Relaxed structures: P-1 HfZrO4(001) [baddeleyite (001)] on Fd-3m C(100)

1 cell of HfZrO4(001) on 4 of C(100), with [010] along [011]; the film is strained by −1.7% and −3.1% in the plane and +2.1% along its normal. The learned potential PET-MAD placed the film on the substrate, for up to three pairs of terminations. DFT then relaxed up to 6 Å on each side of the interface, with the rest of the substrate held and the rest of the film rigid, and the same atoms of each slab alone.

The strained slab of P-1 HfZrO4(001) [baddeleyite (001)] alone (8 Hf, 32 O and 8 Zr atoms), relaxed in r2SCAN+rVV10:
48
Lattice="5.0329 0 0 0 5.0329 0 0 0 34.56" pbc="T T F"
O 0.773 4.494 6.852
O 3.309 1.714 7.143
Zr 4.514 3.263 7.741
Hf 1.949 0.576 8.053
O 0.749 2.07 8.596
O 3.046 4.051 8.956
O 0.512 4.472 9.467
O 2.772 1.368 9.957
Hf 1.632 3.008 10.392
Zr 4.157 0.191 10.799
O 0.271 1.808 11.211
O 3.081 3.635 11.757
O 0.644 4.148 12.084
O 3.508 0.893 12.765
Zr 4.563 2.613 13.065
Hf 2.039 4.774 13.504
O 1.004 1.459 13.808
O 3.129 3.225 14.498
O 0.551 3.754 14.732
O 2.677 0.488 15.418
Hf 1.642 2.206 15.724
Zr 4.149 4.37 16.165
O 0.174 1.053 16.465
O 3.057 2.789 17.162
O 0.631 3.345 17.401
O 3.519 0.045 18.097
Zr 4.574 1.764 18.397
Hf 2.05 3.925 18.836
O 1.015 0.611 19.141
O 3.139 2.377 19.831
O 0.562 2.905 20.064
O 2.688 4.672 20.75
Hf 1.653 1.358 21.056
Zr 4.16 3.521 21.497
O 0.185 0.205 21.797
O 3.049 1.986 22.475
O 0.611 2.493 22.805
O 3.414 4.329 23.344
Zr 4.569 0.908 23.765
Hf 2.059 3.123 24.166
O 0.903 4.751 24.621
O 3.171 1.654 25.09
O 0.64 2.071 25.603
O 2.939 4.059 25.961
Hf 1.737 0.519 26.51
Zr 4.213 2.869 26.812
O 0.39 4.398 27.436
O 2.923 1.639 27.71

The strained slab of P-1 HfZrO4(001) [baddeleyite (001)] alone (8 Hf, 32 O and 8 Zr atoms), relaxed in r2SCAN+rVV10:
48
Lattice="5.0329 0 0 0 5.0329 0 0 0 34.56" pbc="T T F"
O 4.667 1.728 6.843
O 1.945 4.183 7.125
Hf 3.447 2.975 7.778
Zr 0.762 0.505 8.002
O 2.233 1.723 8.598
O 4.23 4.45 8.941
O 4.636 1.979 9.467
O 1.536 4.702 9.951
Zr 3.176 0.824 10.393
Hf 0.373 3.328 10.81
O 1.982 2.196 11.222
O 3.83 4.393 11.759
O 4.331 1.834 12.086
O 1.098 3.981 12.754
Hf 2.816 2.946 13.06
Zr 4.98 0.42 13.501
O 1.663 1.478 13.801
O 3.4 4.36 14.498
O 3.955 1.935 14.737
O 0.656 4.823 15.433
Zr 2.375 0.845 15.732
Hf 4.536 3.354 16.172
O 1.222 2.319 16.476
O 2.987 4.443 17.166
O 3.516 1.866 17.4
O 0.25 3.992 18.086
Hf 1.968 2.956 18.392
Zr 4.132 0.431 18.833
O 0.815 1.489 19.133
O 2.551 4.371 19.83
O 3.107 1.946 20.069
O 4.841 4.834 20.765
Zr 1.527 0.856 21.064
Hf 3.688 3.365 21.504
O 0.374 2.329 21.808
O 2.176 4.475 22.474
O 2.668 1.919 22.807
O 4.529 4.125 23.333
Hf 1.103 2.984 23.761
Zr 3.333 0.455 24.165
O 4.95 1.631 24.629
O 1.863 4.354 25.086
O 2.255 1.882 25.618
O 4.271 4.596 25.961
Zr 0.703 0.785 26.563
Hf 3.06 3.335 26.786
O 4.539 2.122 27.46
O 1.833 4.586 27.718
